Relaxed structures from a DFT study of these cases:
- the reaction Zr* + pyridine(g) → Zr(py)* (py = pyridine) at a top Zr atom (originally bonded to 6 F) on β-ZrF4(-111)
- the reaction Zr(py)* + 4 F* → Zr vacancy + ZrF4(py)(g) (py = pyridine) at a top Zr atom (originally bonded to 6 F) on β-ZrF4(-111)
- the reaction Zr* + 4 F* → Zr vacancy + ZrF4(g) at a top Zr atom (originally bonded to 6 F) on β-ZrF4(-111)
- the reaction Zr* + 4 F* + pyridine(g) → Zr vacancy + ZrF4(py)(g) (py = pyridine) at a top Zr atom (originally bonded to 6 F) on β-ZrF4(-111)
- the etch reaction ZrF4(s) + pyridine(g) → ZrF4(py)(g) (py = pyridine) of bulk ZrF4 (C2/c)
- a top Zr atom (originally bonded to 6 F) carrying 1 py (py = pyridine) on β-ZrF4(-111)

They can include metastable forms and reference structures, such as a clean host or a free molecule. Learned potentials proposed many of the starting structures, and made any amorphous part.

A slab (C5F108H5NZr27), relaxed in r2SCAN+rVV10 with the first 40 atoms held:
146
Lattice="12.5928 0 0 -5.6259 14.2797 0 0 0 30" pbc="T T F"
F 6.562 5.092 6
F 6.148 13.282 6.018
F -0.37 8.184 6.238
F 1.135 10.67 6.421
F 6.27 8.835 6.526
F -0.159 4.394 6.559
F 0.443 13.901 6.705
F 3.51 0.959 6.776
F 0.489 1.557 6.794
F 4.364 11.042 6.801
F -3.847 11.376 6.829
F 8.179 2.036 6.931
F 2.119 6.652 6.933
F -2.265 6.295 7.135
F 5.268 2.695 7.272
Zr 12.093 0.12 7.498
Zr 0.02 9.569 7.461
F -1.667 10.677 7.642
F 10.385 1.208 7.726
Zr 5.885 4.556 7.659
F 4.163 5.598 7.713
Zr 5.387 9.849 7.846
Zr 4.942 0.502 7.925
Zr -1.109 5.087 8.024
F 9.955 3.728 8.215
F 3.912 8.376 8.154
F -2.123 13.208 8.306
F -4.617 13.315 8.34
F 6.993 10.913 8.529
F 7.528 3.866 8.616
F 1.436 8.527 8.563
Zr -3.421 11.593 8.655
F 5.202 13.104 8.728
Zr 8.681 2.07 8.759
F 0.542 6.084 8.799
Zr 2.582 6.747 8.757
F -1.248 8.412 8.835
F 6.688 1.378 8.873
F 6.454 6.139 8.859
F 0.396 10.797 9.154
F 6.261 8.592 9.346
F -0.289 3.628 9.386
F -3.403 9.608 9.408
F 0.059 13.403 9.444
F 8.803 0.092 9.458
F -0.152 0.976 9.472
F 4.011 1.567 9.549
F 4.397 10.835 9.532
F 5.018 3.99 9.561
F 2.645 4.784 9.658
F -1.969 6.079 9.755
F 4.325 6.808 10.081
F 10.354 2.151 10.152
F 8.285 7.278 10.151
F -1.765 11.543 10.171
F 2.146 12.137 10.177
F 1.708 2.535 10.44
Zr -2.415 7.992 10.424
Zr 4.069 12.698 10.382
F -4.271 12.037 10.616
Zr 3.619 3.172 10.748
Zr 6.233 7.14 10.734
F 7.941 2.633 10.806
F 1.868 7.254 10.82
Zr 0.132 11.917 10.827
Zr -0.332 2.317 10.984
F 5.956 12.73 11.112
F 6.779 5.167 11.233
F -0.481 7.891 11.151
F 0.783 9.95 11.448
F 5.589 2.818 11.631
F 5.643 8.98 11.62
F -0.839 4.263 11.723
F -2.531 9.368 11.849
F -0.475 13.802 11.804
F 0.243 0.458 11.86
F 3.755 14.077 11.893
F 3.998 11.332 11.988
F 9.221 4.32 12.116
F 3.497 4.625 12.122
F -2.528 6.716 12.134
F 3.472 1.707 12.161
F 3.119 8.938 12.198
F -3.111 13.633 12.295
F 7.459 7.39 12.414
F 10.8 1.967 12.476
Zr 7.29 3.617 12.482
F 5.017 6.665 12.454
Zr 1.082 8.187 12.499
F -1.025 11.456 12.533
F 1.434 12.146 12.483
Zr 7.552 12.768 12.499
F 0.856 2.684 12.751
F -3.755 11.202 13.107
F 6.301 11.16 13.137
F -0.105 6.533 13.198
Zr -1.766 5.142 13.337
Zr 4.719 9.754 13.276
F 8.146 2.005 13.413
F 2.369 6.739 13.419
Zr 4.127 0.072 13.477
F -0.716 8.907 13.572
F 5.552 13.565 13.609
F 5.544 4.189 13.662
F 7.757 5.188 13.834
Zr 9.915 0.756 13.894
F 1.593 9.711 13.933
Zr 4.038 5.632 14.034
Zr -2.101 10.398 13.997
F 9.121 8.76 14.146
F 5.169 1.526 14.163
F 6.475 8.897 14.225
F -4.724 13.326 14.294
F 0.265 13.406 14.342
F 2.878 13.52 14.269
F 10.021 3.719 14.393
F 2.751 3.923 14.367
F -0.167 4.319 14.371
F 2.572 1.19 14.493
Zr 7.761 7.235 14.506
F 4.073 8.343 14.455
F 3.643 11.037 14.486
Zr 1.602 11.807 14.543
F -2.132 12.717 14.487
F 11.888 1.641 14.628
F 9.777 6.373 14.632
F 5.857 6.438 14.829
Zr 1.092 2.619 14.87
F -0.252 11 14.945
F 9.609 1.095 15.727
F 3.56 5.881 15.831
F -2.627 10.467 15.813
H -3.165 14.045 16.202
F 7.87 7.436 16.371
F 1.871 11.986 16.399
F 1.136 3.646 16.461
N 0.878 1.022 16.627
C -4.016 14.201 16.843
H -0.778 2.125 17.204
C -0.203 1.228 17.399
C -4.337 13.269 17.815
H -3.717 12.389 17.926
C 11.999 0.343 18.384
C 7.129 13.476 18.594
H 11.108 0.549 18.961
H 6.84 12.757 19.35

A slab (C5F108H5NZr27), relaxed in r2SCAN+rVV10 with the first 40 atoms held:
146
Lattice="12.5928 0 0 -5.6259 14.2797 0 0 0 30" pbc="T T F"
F 6.562 5.092 6
F 6.148 13.282 6.018
F -0.37 8.184 6.238
F 1.135 10.67 6.421
F 6.27 8.835 6.526
F -0.159 4.394 6.559
F 0.443 13.901 6.705
F 3.51 0.959 6.776
F 0.489 1.557 6.794
F 4.364 11.042 6.801
F -3.847 11.376 6.829
F 8.179 2.036 6.931
F 2.119 6.652 6.933
F -2.265 6.295 7.135
F 5.268 2.695 7.272
Zr 12.093 0.12 7.498
Zr 0.02 9.569 7.461
F -1.667 10.677 7.642
F 10.385 1.208 7.726
Zr 5.885 4.556 7.659
F 4.163 5.598 7.713
Zr 5.387 9.849 7.846
Zr 4.942 0.502 7.925
Zr -1.109 5.087 8.024
F 9.955 3.728 8.215
F 3.912 8.376 8.154
F -2.123 13.208 8.306
F -4.617 13.315 8.34
F 6.993 10.913 8.529
F 7.528 3.866 8.616
F 1.436 8.527 8.563
Zr -3.421 11.593 8.655
F 5.202 13.104 8.728
Zr 8.681 2.07 8.759
F 0.542 6.084 8.799
Zr 2.582 6.747 8.757
F -1.248 8.412 8.835
F 6.688 1.378 8.873
F 6.454 6.139 8.859
F 0.396 10.797 9.154
F 6.264 8.594 9.343
F -0.294 3.629 9.392
F -3.404 9.605 9.402
F 8.804 0.093 9.459
F -0.155 0.974 9.478
F 4.005 1.579 9.53
F 4.395 10.837 9.531
F 0.053 13.407 9.452
F 5.021 3.992 9.562
F 2.645 4.784 9.653
F -1.971 6.076 9.755
F 4.325 6.81 10.081
F 10.352 2.15 10.167
F 8.283 7.276 10.151
F -1.769 11.544 10.173
F 2.142 12.141 10.177
F 1.706 2.539 10.445
Zr -2.418 7.99 10.421
Zr 4.066 12.697 10.38
F -4.286 12.024 10.609
Zr 3.621 3.172 10.746
Zr 6.231 7.144 10.733
F 7.94 2.633 10.805
F 1.867 7.252 10.819
Zr 0.129 11.916 10.83
Zr -0.33 2.317 10.99
F -0.484 7.883 11.149
F 5.947 12.752 11.12
F 6.774 5.172 11.23
F 0.783 9.944 11.444
F 5.593 2.821 11.635
F 5.639 8.986 11.615
F -0.856 4.264 11.729
F -2.529 9.366 11.84
F -0.477 13.791 11.821
F 0.261 0.462 11.871
F 3.743 14.077 11.897
F 3.994 11.333 11.984
F 3.496 1.683 12.124
F 9.215 4.324 12.109
F 3.507 4.63 12.114
F -2.533 6.716 12.139
F 3.114 8.939 12.197
F -3.108 13.603 12.274
F 7.455 7.396 12.415
F 10.822 1.953 12.503
Zr 7.288 3.627 12.477
F 5.018 6.671 12.454
Zr 1.074 8.183 12.498
F -1.017 11.44 12.534
F 1.435 12.138 12.485
Zr 7.555 12.763 12.493
F 0.838 2.713 12.752
F -3.767 11.181 13.092
F 6.285 11.169 13.137
F -0.112 6.529 13.198
Zr -1.776 5.144 13.342
Zr 4.712 9.752 13.273
F 8.123 2.003 13.415
F 2.362 6.736 13.416
Zr 4.1 0.055 13.486
F -0.722 8.906 13.569
F 5.548 13.587 13.633
F 5.545 4.191 13.664
F 7.758 5.193 13.831
Zr 9.88 0.752 13.885
F 1.586 9.703 13.934
Zr 4.037 5.64 14.032
Zr -2.11 10.397 14.001
F 9.116 8.756 14.129
F 5.112 1.508 14.224
F 6.467 8.904 14.22
F -4.717 13.293 14.294
F 2.856 13.518 14.26
F 2.52 1.191 14.364
F 10.012 3.701 14.374
F 2.762 3.933 14.354
F -0.181 4.335 14.404
F 4.071 8.33 14.447
F 0.249 13.392 14.351
Zr 7.757 7.241 14.507
F 3.635 11.032 14.483
Zr 1.585 11.797 14.545
F -2.146 12.678 14.473
F 9.77 6.37 14.644
F 11.916 1.647 14.704
F 5.86 6.44 14.832
Zr 1.082 2.645 14.877
F -0.257 10.986 14.96
F 9.626 1.044 15.732
F 3.567 5.878 15.833
F -2.627 10.431 15.818
H 11.961 0.133 16.358
F 7.863 7.487 16.367
F 1.877 11.986 16.397
F 1.219 3.651 16.475
N 1.224 0.996 16.573
C 0.336 0.03 16.827
H 3.117 1.744 16.955
C 2.433 0.925 17.155
C -4.988 13.218 17.624
H 6.858 12.452 17.781
C -2.811 14.142 17.949
C -3.721 13.115 18.171
H -1.815 14.118 18.371
H -3.443 12.249 18.758

A slab (C5F108H5NZr27), relaxed in r2SCAN+rVV10 with the first 40 atoms held:
146
Lattice="12.5928 0 0 -5.6259 14.2797 0 0 0 30" pbc="T T F"
F 6.562 5.092 6
F 6.148 13.282 6.018
F -0.37 8.184 6.238
F 1.135 10.67 6.421
F 6.27 8.835 6.526
F -0.159 4.394 6.559
F 0.443 13.901 6.705
F 3.51 0.959 6.776
F 0.489 1.557 6.794
F 4.364 11.042 6.801
F -3.847 11.376 6.829
F 8.179 2.036 6.931
F 2.119 6.652 6.933
F -2.265 6.295 7.135
F 5.268 2.695 7.272
Zr 12.093 0.12 7.498
Zr 0.02 9.569 7.461
F -1.667 10.677 7.642
F 10.385 1.208 7.726
Zr 5.885 4.556 7.659
F 4.163 5.598 7.713
Zr 5.387 9.849 7.846
Zr 4.942 0.502 7.925
Zr -1.109 5.087 8.024
F 9.955 3.728 8.215
F 3.912 8.376 8.154
F -2.123 13.208 8.306
F -4.617 13.315 8.34
F 6.993 10.913 8.529
F 7.528 3.866 8.616
F 1.436 8.527 8.563
Zr -3.421 11.593 8.655
F 5.202 13.104 8.728
Zr 8.681 2.07 8.759
F 0.542 6.084 8.799
Zr 2.582 6.747 8.757
F -1.248 8.412 8.835
F 6.688 1.378 8.873
F 6.454 6.139 8.859
F 0.396 10.797 9.154
F 6.265 8.594 9.341
F -0.291 3.625 9.386
F -3.405 9.606 9.402
F 8.805 0.093 9.461
F -0.157 0.971 9.477
F 4.01 1.576 9.537
F 4.396 10.836 9.532
F 0.053 13.408 9.455
F 5.02 3.992 9.562
F 2.644 4.785 9.653
F -1.969 6.077 9.755
F 4.325 6.812 10.079
F 8.283 7.275 10.146
F 10.353 2.151 10.167
F -1.768 11.543 10.173
F 2.144 12.141 10.178
F 1.709 2.534 10.437
Zr -2.419 7.992 10.419
Zr 4.068 12.696 10.382
F -4.281 12.031 10.615
Zr 3.62 3.173 10.749
Zr 6.234 7.144 10.73
F 7.938 2.63 10.805
F 1.865 7.252 10.818
Zr 0.13 11.916 10.831
Zr -0.327 2.316 10.986
F -0.486 7.891 11.146
F 5.95 12.748 11.123
F 6.778 5.171 11.229
F 0.791 9.946 11.443
F 5.592 2.818 11.632
F 5.647 8.991 11.612
F -0.851 4.261 11.721
F -2.535 9.365 11.842
F -0.482 13.788 11.826
F 0.261 0.462 11.87
F 3.748 14.077 11.897
F 3.997 11.33 11.986
F 3.488 1.692 12.139
F 9.216 4.318 12.104
F 3.514 4.638 12.109
F -2.537 6.715 12.134
F 3.118 8.935 12.195
F -3.109 13.613 12.288
F 5.025 6.675 12.447
F 7.459 7.397 12.411
F 10.828 1.955 12.503
Zr 7.285 3.624 12.476
Zr 1.073 8.184 12.495
F -1.013 11.433 12.533
F 1.437 12.141 12.486
Zr 7.556 12.765 12.501
F 0.853 2.711 12.746
F -3.766 11.185 13.099
F 6.286 11.167 13.141
F -0.117 6.531 13.188
Zr -1.779 5.142 13.332
Zr 4.716 9.745 13.271
F 8.129 2.002 13.414
F 2.353 6.732 13.414
Zr 4.105 0.062 13.496
F -0.721 8.907 13.569
F 5.554 13.589 13.632
F 5.547 4.2 13.656
F 7.766 5.192 13.827
Zr 9.885 0.754 13.884
F 1.591 9.7 13.932
Zr 4.042 5.657 14.03
Zr -2.106 10.4 14.004
F 9.116 8.757 14.135
F 5.149 1.511 14.196
F 6.469 8.901 14.224
F 2.771 3.941 14.346
F -4.715 13.3 14.303
F 2.866 13.514 14.26
F 2.549 1.195 14.413
F 10.015 3.699 14.372
F -0.18 4.337 14.381
F 4.078 8.296 14.428
F 0.255 13.39 14.36
Zr 7.765 7.237 14.503
F 3.643 11.018 14.485
Zr 1.591 11.795 14.544
F -2.137 12.674 14.473
F 9.777 6.37 14.637
F 11.933 1.648 14.698
F 5.868 6.437 14.829
Zr 1.092 2.662 14.869
F -0.249 10.985 14.96
F 9.636 1.046 15.731
F 3.579 5.874 15.837
F -2.615 10.427 15.822
H 12.039 0.081 16.282
F 1.204 3.708 16.447
F 7.87 7.442 16.368
F 1.902 11.973 16.395
N 1.21 1.085 16.619
C 0.353 0.09 16.867
H 3.008 1.982 17.115
C 2.349 1.147 17.328
C -5.016 13.393 17.815
H 6.854 12.604 17.973
C 2.682 0.206 18.281
C -3.827 13.44 18.523
H 3.616 0.294 18.818
H -3.59 12.678 19.254

A slab (C5F108H5NZr27), relaxed in r2SCAN+rVV10 with the first 40 atoms held:
146
Lattice="12.5928 0 0 -5.6259 14.2797 0 0 0 30" pbc="T T F"
F 6.562 5.092 6
F 6.148 13.282 6.018
F -0.37 8.184 6.238
F 1.135 10.67 6.421
F 6.27 8.835 6.526
F -0.159 4.394 6.559
F 0.443 13.901 6.705
F 3.51 0.959 6.776
F 0.489 1.557 6.794
F 4.364 11.042 6.801
F -3.847 11.376 6.829
F 8.179 2.036 6.931
F 2.119 6.652 6.933
F -2.265 6.295 7.135
F 5.268 2.695 7.272
Zr 12.093 0.12 7.498
Zr 0.02 9.569 7.461
F -1.667 10.677 7.642
F 10.385 1.208 7.726
Zr 5.885 4.556 7.659
F 4.163 5.598 7.713
Zr 5.387 9.849 7.846
Zr 4.942 0.502 7.925
Zr -1.109 5.087 8.024
F 9.955 3.728 8.215
F 3.912 8.376 8.154
F -2.123 13.208 8.306
F -4.617 13.315 8.34
F 6.993 10.913 8.529
F 7.528 3.866 8.616
F 1.436 8.527 8.563
Zr -3.421 11.593 8.655
F 5.202 13.104 8.728
Zr 8.681 2.07 8.759
F 0.542 6.084 8.799
Zr 2.582 6.747 8.757
F -1.248 8.412 8.835
F 6.688 1.378 8.873
F 6.454 6.139 8.859
F 0.396 10.797 9.154
F 6.275 8.598 9.334
F -0.303 3.61 9.384
F -3.411 9.598 9.384
F 8.807 0.092 9.458
F -0.162 0.966 9.479
F 4.021 1.589 9.537
F 4.382 10.831 9.526
F 0.046 13.419 9.467
F 5.023 3.996 9.571
F 2.645 4.792 9.662
F -1.968 6.072 9.753
F 4.33 6.818 10.076
F 8.282 7.265 10.13
F 10.351 2.132 10.219
F -1.773 11.542 10.177
F 2.134 12.147 10.179
F 1.712 2.534 10.412
Zr -2.426 7.993 10.404
Zr 4.062 12.684 10.368
F -4.306 12.004 10.594
Zr 6.243 7.147 10.718
F 7.929 2.642 10.807
Zr 3.618 3.179 10.761
F 1.868 7.261 10.806
Zr 0.121 11.923 10.837
Zr -0.309 2.303 11
F -0.489 7.901 11.123
F 5.928 12.763 11.125
F 6.796 5.174 11.224
F 0.803 9.956 11.429
F 5.641 8.992 11.599
F 5.586 2.818 11.654
F -0.854 4.244 11.705
F -2.539 9.358 11.821
F -0.515 13.77 11.85
F 0.275 0.448 11.867
F 3.694 14.067 11.898
F 3.995 11.325 11.979
F 3.473 1.686 12.134
F 9.226 4.294 12.137
F 3.531 4.647 12.12
F -2.55 6.712 12.115
F 3.114 8.947 12.192
F -3.12 13.563 12.26
F 5.048 6.683 12.43
F 7.461 7.398 12.406
Zr 7.271 3.636 12.482
Zr 1.058 8.198 12.474
F -0.994 11.401 12.536
F 1.44 12.14 12.495
Zr 7.549 12.747 12.502
F 10.884 1.927 12.6
F 0.891 2.702 12.731
F -3.784 11.141 13.055
F 6.264 11.139 13.116
F -0.137 6.57 13.163
Zr -1.756 5.161 13.305
Zr 4.715 9.734 13.263
F 8.127 2.013 13.413
F 2.319 6.745 13.391
Zr 4.038 0.044 13.517
F -0.739 8.914 13.55
F 5.554 13.58 13.609
F 5.532 4.25 13.656
Zr 9.832 0.685 13.843
F 7.778 5.191 13.84
F 1.568 9.676 13.937
Zr 4.05 5.761 14.036
Zr -2.131 10.394 14.002
F 9.094 8.754 14.099
F 5.059 1.501 14.217
F 6.453 8.893 14.232
F 2.39 1.039 14.314
F -0.075 4.408 14.273
F -4.748 13.165 14.322
F 2.84 13.484 14.29
F 10.099 3.755 14.423
F 2.69 4.142 14.364
F 4.092 8.182 14.363
F 0.219 13.366 14.377
Zr 7.78 7.235 14.5
F 3.619 10.966 14.475
F -2.165 12.598 14.453
F 9.801 6.389 14.623
Zr 1.542 11.766 14.553
F -0.422 1.567 14.869
Zr 1.169 2.73 14.883
F 5.894 6.441 14.859
F -0.269 10.953 14.99
F 9.641 1.13 15.668
F -2.6 10.327 15.828
F 3.579 5.966 15.862
F 2.313 2.438 16.385
F 7.922 7.414 16.368
F 1.905 11.928 16.393
H 10.913 2.656 16.621
N 0.081 3.726 16.701
H 1.78 4.895 16.916
C -1.19 3.513 17.061
C 0.744 4.774 17.218
C 10.739 4.361 17.933
C 0.141 5.672 18.078
H 9.71 4.155 18.194
C -1.187 5.469 18.433
H 0.706 6.514 18.452
H -1.693 6.168 19.087
